Relaxed point defects in Cu2CdSiSe2S2 (C2)

Each is one defect in a periodic cell, named by the atoms that it adds and removes. Nearby atoms may have rearranged, and its site needn't be the most stable one. Unless it was free, the lattice is the bulk crystal's, which may come from another functional.

One S vacancy (Cd8Cu16S15Se16Si8), relaxed in r2SCAN:
63
Lattice="-5.0858 0 9.979 -16.9645 0 10.0213 12.7145 -11.1765 -24.9475" pbc="T T T"
Si 11.488 -10.86 -22.694
Si 8.872 -11.069 -17.448
S 7.182 -9.887 -16.87
Se 3.638 -9.59 -15.681
Se -0.276 -9.499 -14.249
Cu 3.974 -8.342 -13.581
Si 0.443 -8.272 -12.43
S 4.544 -9.921 -12.046
Se 1.113 -9.567 -10.66
Cd 5.003 -8.46 -10.012
Se -2.818 -9.575 -9.219
Se 3.093 -6.789 -9.245
Cu 1.436 -8.411 -8.486
S -6.333 -9.922 -7.92
S -0.372 -7.118 -7.914
Si -2.129 -8.274 -7.443
Si 3.78 -5.569 -7.419
S -3.89 -7.111 -6.987
S 2.076 -4.316 -6.976
Cu -5.745 -8.301 -6.42
Cu 0.326 -5.628 -6.323
Se -7.578 -6.953 -5.637
Cd -3.437 -5.589 -4.976
Cd -9.425 -9.001 -4.305
Se 0.698 -6.866 -4.266
Cu -7.125 -5.587 -3.714
Cu -1.131 -2.789 -3.597
S -2.918 -7.097 -2.967
Si 1.276 -5.488 -2.543
S -6.359 -7.013 -2.069
S -0.477 -4.331 -2.046
Cu -2.26 -5.596 -1.382
Cu -7.973 -7.941 -0.937
Se -9.998 -6.786 -0.688
Se -3.981 -3.979 -0.737
Cd -0.09 -2.879 0.04
Cd -5.91 -5.606 0.051
Se -7.908 -4.018 0.742
Se -2.024 -1.222 0.702
Cu -9.641 -5.603 1.419
Cu -3.687 -2.831 1.422
S -5.476 -1.546 2.027
S -11.44 -4.38 2.099
Si -7.191 -2.749 2.515
S -8.937 -1.567 2.997
Cu -10.808 -2.772 3.578
Cu -4.832 -0.034 3.608
Se -6.504 -4.028 4.288
Cd -14.303 -2.692 4.966
Cd -8.481 -0.017 4.997
Se -10.486 -3.96 5.69
Se -4.49 -1.202 5.725
S -13.952 -4.297 7.013
S -8.022 -1.528 7
Si -9.779 -2.693 7.473
S -11.528 -1.509 7.937
Cu -13.292 -2.809 8.611
Cu -7.336 -0.023 8.583
Se -15.067 -1.268 9.274
Cd -11.052 -0.027 9.986
Cu -14.175 -0.25 11.197
Se -17.475 -1.013 14.088
Cu -17.302 -0.033 16.309
